Relaxed point defects in Y3DyS6 (P21/m)

Each is one defect in a periodic cell, named by the atoms that it adds and removes. Nearby atoms may have rearranged, and its site needn't be the most stable one. Unless it was free, the lattice is the bulk crystal's, which may come from another functional.

S in place of one Dy atom (Dy7S49Y24, charge +3), loosely relaxed in r2SCAN+rVV10:
80
Lattice="7.2841 -7.7451 0.0017 7.2841 7.7451 0.0017 0.0035 0 15.1399" pbc="T T T"
Y 5.358 -4.839 0.653
Y 5.316 -0.975 0.684
Y 12.635 -0.982 0.653
Y 5.318 2.898 0.686
S 8.189 -4.842 1.018
S 8.177 -0.99 0.978
S 8.187 2.911 0.972
S 8.203 6.747 1.017
S 10.988 -2.898 1.647
S 10.991 0.967 1.601
S 3.703 -2.918 1.652
S 3.687 0.965 1.651
Y 8.352 0.957 2.891
Y 8.298 -2.895 3.088
Y 1.024 0.965 3.089
Y 8.3 4.814 3.098
S 6.183 -4.823 3.311
S 13.472 -0.988 3.305
S 6.209 -0.901 3.369
S 6.212 2.83 3.362
S 9.807 -4.817 4.268
S 2.526 -1 4.267
S 9.78 -0.901 4.275
S 9.778 2.819 4.273
Y 11.947 0.966 4.439
Y 4.652 4.811 4.447
Y 4.657 -2.88 4.456
Y 4.596 0.965 4.543
S 7.357 -6.785 5.935
S 7.342 -2.836 5.975
S 7.347 4.759 5.969
S 7.23 0.962 6.335
S 4.569 -4.822 6.526
S 11.86 -0.998 6.526
S 4.455 -0.895 6.638
S 4.464 2.827 6.635
Dy 8.946 -4.814 6.896
Dy 1.659 -1.013 6.898
Dy 9.111 -0.999 6.924
Dy 9.107 2.92 6.925
Dy 5.503 -2.852 8.138
Dy 5.499 4.775 8.131
Dy 12.885 0.959 8.196
S 6.285 0.962 8.281
S 9.953 -2.881 8.63
S 10.076 0.958 8.605
S 9.955 4.795 8.634
S 2.453 0.956 8.688
S 7.197 -0.769 9.128
S 7.198 2.696 9.132
S 7.196 -4.814 9.183
S 7.207 6.741 9.194
Y 9.917 -4.829 10.702
Y 2.64 -1 10.702
Y 10.02 -0.951 10.741
S 4.725 0.964 10.733
Y 10.02 2.865 10.744
S 4.807 -2.896 10.828
S 4.805 4.814 10.822
S 12.097 0.963 10.88
S 8.367 -2.833 11.786
S 8.379 0.955 11.82
S 8.368 4.75 11.793
S 1.113 0.957 11.863
Y 6.295 -4.832 12.075
Y 13.577 -0.982 12.065
Y 6.213 -0.948 12.111
Y 6.21 2.868 12.113
S 3.589 -0.979 13.488
S 10.888 -0.986 13.485
S 3.586 2.894 13.481
S 10.893 2.902 13.489
S 6.392 -6.785 14.124
S 6.388 -2.902 14.123
S 6.364 0.966 14.138
S 6.374 4.83 14.123
Y 9.251 0.956 14.445
Y 9.23 -2.916 14.469
Y 1.953 0.957 14.516
Y 9.232 4.833 14.469

S in place of one Y atom (Dy8S49Y23, charge +3), relaxed in r2SCAN+rVV10:
80
Lattice="7.2841 -7.7451 0.0017 7.2841 7.7451 0.0017 0.0035 0 15.1399" pbc="T T T"
Y 5.457 -0.994 0.649
Y 5.296 -4.809 0.672
Y 12.583 -1 0.675
Y 5.46 2.927 0.651
S 8.101 6.847 0.948
S 8.091 -4.918 0.95
S 8.206 -0.997 1.054
S 8.214 2.926 1.054
S 3.574 0.966 1.238
S 10.98 -2.98 1.609
S 3.699 -2.834 1.616
S 10.99 0.967 1.65
Y 0.945 0.963 3.037
Y 8.294 -2.941 3.127
Y 8.3 0.961 3.141
Y 8.291 4.865 3.132
S 6.163 -4.818 3.316
S 13.445 -1.002 3.318
S 6.134 -0.894 3.31
S 6.135 2.829 3.308
S 9.849 -4.92 4.214
S 2.567 -0.9 4.219
S 9.821 -0.994 4.271
S 9.826 2.915 4.28
Y 4.655 -2.886 4.483
Y 11.948 0.961 4.492
Y 4.651 4.821 4.492
Y 4.709 0.969 4.691
S 7.33 -6.782 5.935
S 7.345 -2.9 5.932
S 7.346 4.824 5.936
S 7.349 0.958 5.983
S 4.562 -4.818 6.566
S 4.544 -0.984 6.607
S 11.829 -0.975 6.561
S 4.535 2.917 6.601
Dy 8.961 -4.842 6.89
Dy 1.675 -0.972 6.884
Dy 9.001 -0.978 6.922
Dy 8.991 2.908 6.923
Dy 5.582 -2.901 8.247
Dy 12.872 0.967 8.199
Dy 5.578 4.845 8.244
Dy 5.603 0.97 8.269
S 10.026 -2.915 8.584
S 2.717 0.958 8.565
S 10.028 0.967 8.583
S 10.008 4.841 8.584
S 7.223 -4.838 9.211
S 7.244 -0.973 9.218
S 7.237 2.914 9.22
S 7.222 6.777 9.221
Y 9.852 -4.869 10.592
Y 9.933 -0.987 10.632
Y 2.561 -0.939 10.591
Y 9.931 2.907 10.645
S 12.036 0.969 10.842
S 4.719 -2.823 10.912
S 4.732 0.971 10.884
S 4.722 4.763 10.918
S 8.448 0.964 11.828
S 8.444 -2.923 11.874
S 8.442 4.856 11.881
Y 6.278 -4.82 12.001
Y 13.562 -0.987 12.007
Y 6.371 -0.938 11.963
S 1.083 0.965 11.962
Y 6.37 2.878 11.965
S 10.836 -1.008 13.52
S 10.845 2.934 13.512
S 3.558 -0.767 13.578
S 3.556 2.695 13.58
S 13.387 0.972 14.016
S 6.311 -2.87 14.073
S 6.432 0.97 14.105
S 6.31 4.807 14.076
S 2.646 0.964 14.434
Y 9.246 0.965 14.52
Y 9.148 -2.968 14.572
Y 9.145 4.904 14.579

S in place of one Y atom (Dy8S49Y23, charge +2, atomic moments summing to 0.7 μB), loosely relaxed in r2SCAN+rVV10:
80
Lattice="7.2841 -7.7451 0.0017 7.2841 7.7451 0.0017 0.0035 0 15.1399" pbc="T T T"
Y 5.3 -4.796 0.673
Y 5.461 -0.997 0.652
Y 12.583 -1.016 0.674
Y 5.461 2.927 0.653
S 8.105 -4.891 0.966
S 8.108 6.823 0.965
S 8.212 -0.986 1.055
S 8.213 2.918 1.056
S 3.58 0.964 1.237
S 10.982 -2.983 1.616
S 3.698 -2.83 1.616
S 10.996 0.966 1.641
Y 0.944 0.965 3.022
Y 8.292 -2.948 3.117
Y 8.305 0.964 3.137
Y 8.292 4.877 3.12
S 6.155 -4.824 3.317
S 13.439 -0.991 3.316
S 6.131 -0.892 3.31
S 6.133 2.826 3.309
S 9.849 -4.92 4.22
S 2.565 -0.895 4.221
S 9.818 -0.993 4.272
S 9.818 2.922 4.273
Y 4.655 -2.89 4.489
Y 11.94 0.966 4.499
Y 4.656 4.823 4.49
Y 4.706 0.966 4.694
S 7.33 -6.78 5.937
S 7.352 -2.896 5.936
S 7.354 4.827 5.938
S 7.347 0.966 5.983
S 4.542 -4.828 6.56
S 4.533 -0.985 6.605
S 11.826 -0.984 6.561
S 4.534 2.92 6.602
Dy 8.961 -4.844 6.885
Dy 1.679 -0.969 6.885
Dy 9.002 -0.97 6.924
Dy 9.003 2.902 6.926
Dy 5.573 -2.91 8.242
Dy 12.858 0.966 8.202
Dy 5.576 4.843 8.243
Dy 5.602 0.967 8.266
S 2.734 -2.902 8.588
S 10.019 -2.912 8.587
S 2.724 0.968 8.564
S 10.036 0.965 8.594
S 7.212 -4.843 9.205
S 7.234 -0.979 9.214
S 7.234 2.912 9.214
S 7.21 6.776 9.208
Y 9.844 -4.875 10.584
Y 9.936 -0.985 10.645
Y 2.561 -0.936 10.584
Y 9.937 2.915 10.649
S 4.723 -2.825 10.918
S 4.735 0.968 10.884
S 12.043 0.968 10.868
S 4.723 4.76 10.918
S 8.45 0.966 11.828
S 8.434 -2.932 11.867
S 1.094 0.969 11.949
S 8.434 4.867 11.868
Y 6.28 -4.819 12.009
Y 13.564 -0.99 12.01
Y 6.374 -0.942 11.96
Y 6.375 2.879 11.96
S 10.837 -1.022 13.523
S 10.839 2.954 13.523
S 3.555 -0.768 13.578
S 3.555 2.697 13.579
S 13.408 0.967 14.046
S 6.32 -2.861 14.076
S 6.433 0.965 14.105
S 6.318 4.793 14.077
S 2.645 0.965 14.427
Y 9.255 0.966 14.508
Y 9.138 -2.958 14.565
Y 9.136 4.889 14.565

Dy in place of one S atom (Dy9S47Y24, charge +2, atomic moments summing to 0.6 μB), loosely relaxed in r2SCAN+rVV10:
80
Lattice="7.2841 -7.7451 0.0017 7.2841 7.7451 0.0017 0.0035 0 15.1399" pbc="T T T"
Y 5.317 -4.828 0.644
Y 12.601 -0.979 0.645
Y 5.315 -0.99 0.678
Y 5.314 2.927 0.675
S 8.113 -0.887 1.028
S 8.113 2.821 1.027
S 8.112 -4.788 1.106
S 8.112 6.726 1.105
S 3.676 -2.923 1.646
S 10.96 -2.888 1.647
S 3.682 0.967 1.648
S 10.991 0.968 1.6
Y 8.236 0.967 3.112
Y 8.234 -2.891 3.166
Y 0.931 0.967 3.207
Y 8.231 4.824 3.168
S 6.127 -4.854 3.338
S 6.138 -0.981 3.324
S 13.412 -0.959 3.339
S 6.135 2.916 3.322
S 9.791 -4.831 4.263
S 2.509 -0.975 4.26
S 9.792 -0.949 4.258
S 9.793 2.888 4.258
Y 4.602 0.969 4.441
Y 4.61 -2.917 4.465
Y 11.878 0.97 4.462
Y 4.608 4.856 4.465
S 7.338 0.967 5.938
S 7.42 -6.777 6.004
S 7.383 -2.905 5.966
S 7.383 4.84 5.963
S 4.541 -0.98 6.529
S 11.85 -0.95 6.531
S 4.542 2.917 6.528
S 11.849 2.888 6.533
Dy 9.028 -4.828 6.894
Dy 1.744 -0.984 6.889
Dy 9.018 -0.94 6.895
Dy 9.016 2.876 6.893
Dy 5.655 0.969 8.104
Dy 5.599 -2.907 8.185
Dy 12.891 0.97 8.189
Dy 5.597 4.847 8.184
S 10.05 -2.819 8.528
S 10.052 4.755 8.524
S 10.071 0.969 8.599
S 2.958 0.971 8.742
S 7.272 -4.837 9.2
S 7.207 -0.943 9.162
S 7.2 2.882 9.16
S 7.27 6.772 9.196
Y 9.826 -4.639 10.448
Y 2.536 -1.171 10.439
Y 10.067 -0.919 10.683
Y 10.066 2.856 10.686
S 4.771 -2.889 10.86
S 12.146 0.968 10.868
S 4.773 4.829 10.859
S 8.473 -2.882 11.846
Y 6.544 -1.099 11.834
S 8.46 0.969 11.802
Y 6.54 3.036 11.835
S 8.472 4.821 11.845
S 1.381 0.968 11.864
Y 6.335 -4.82 12.028
Y 13.619 -0.987 12.028
Dy 4.112 0.961 12.478
S 10.861 -0.989 13.514
S 10.86 2.926 13.515
S 3.434 -1.082 13.708
S 3.436 3.017 13.699
S 6.277 0.966 13.955
S 6.368 -2.876 14.071
S 13.65 0.969 14.067
S 6.367 4.811 14.072
Y 9.298 0.965 14.482
Y 9.128 -2.82 14.595
Y 9.124 4.752 14.596
Y 1.714 0.968 14.736

Y in place of one S atom (Dy8S47Y25, charge +2, atomic moments summing to 0.6 μB), loosely relaxed in r2SCAN+rVV10:
80
Lattice="7.2841 -7.7451 0.0017 7.2841 7.7451 0.0017 0.0035 0 15.1399" pbc="T T T"
Y 5.316 -4.829 0.645
Y 12.6 -0.978 0.646
Y 5.314 -0.991 0.678
Y 5.313 2.927 0.675
S 8.113 -0.886 1.028
S 8.111 2.82 1.028
S 8.111 -4.788 1.107
S 8.111 6.725 1.105
S 3.676 -2.924 1.648
S 10.96 -2.887 1.648
S 3.682 0.967 1.648
S 10.99 0.968 1.6
Y 8.236 0.967 3.112
Y 8.233 -2.891 3.167
Y 0.93 0.967 3.209
Y 8.231 4.823 3.168
S 6.127 -4.855 3.338
S 6.137 -0.981 3.325
S 13.411 -0.959 3.34
S 6.135 2.916 3.322
S 9.791 -4.831 4.264
S 2.509 -0.975 4.26
S 9.792 -0.949 4.259
S 9.793 2.888 4.259
Y 4.601 0.969 4.439
Y 4.609 -2.917 4.464
Y 11.877 0.97 4.462
Y 4.607 4.856 4.464
S 7.339 0.967 5.936
S 7.421 -6.777 6.005
S 7.384 -2.905 5.967
S 7.384 4.841 5.964
S 4.541 -0.98 6.529
S 11.85 -0.95 6.531
S 4.543 2.917 6.527
S 11.85 2.888 6.532
Dy 9.029 -4.828 6.895
Dy 1.745 -0.984 6.89
Dy 9.019 -0.941 6.894
Dy 9.017 2.876 6.893
Dy 5.658 0.969 8.098
Dy 5.599 -2.908 8.184
Dy 12.891 0.97 8.188
Dy 5.598 4.847 8.183
S 10.051 -2.817 8.528
S 10.052 4.754 8.524
S 10.071 0.969 8.597
S 2.964 0.971 8.747
S 7.272 -4.837 9.199
S 7.206 -0.942 9.163
S 7.2 2.881 9.161
S 7.271 6.772 9.196
Y 9.826 -4.635 10.448
Y 2.538 -1.174 10.438
Y 10.068 -0.919 10.681
Y 10.068 2.856 10.684
S 4.771 -2.892 10.86
S 12.146 0.968 10.868
S 4.774 4.831 10.859
S 8.473 -2.883 11.847
Y 6.545 -1.1 11.835
S 8.46 0.969 11.801
Y 6.542 3.037 11.836
S 8.472 4.822 11.846
S 1.381 0.969 11.863
Y 6.336 -4.82 12.028
Y 13.62 -0.987 12.028
Y 4.108 0.961 12.467
S 10.861 -0.989 13.514
S 10.86 2.925 13.514
S 3.431 -1.083 13.713
S 3.433 3.018 13.703
S 6.281 0.966 13.952
S 6.368 -2.876 14.072
S 13.649 0.968 14.067
S 6.367 4.812 14.072
Y 9.297 0.966 14.482
Y 9.127 -2.819 14.597
Y 9.124 4.75 14.598
Y 1.712 0.968 14.74
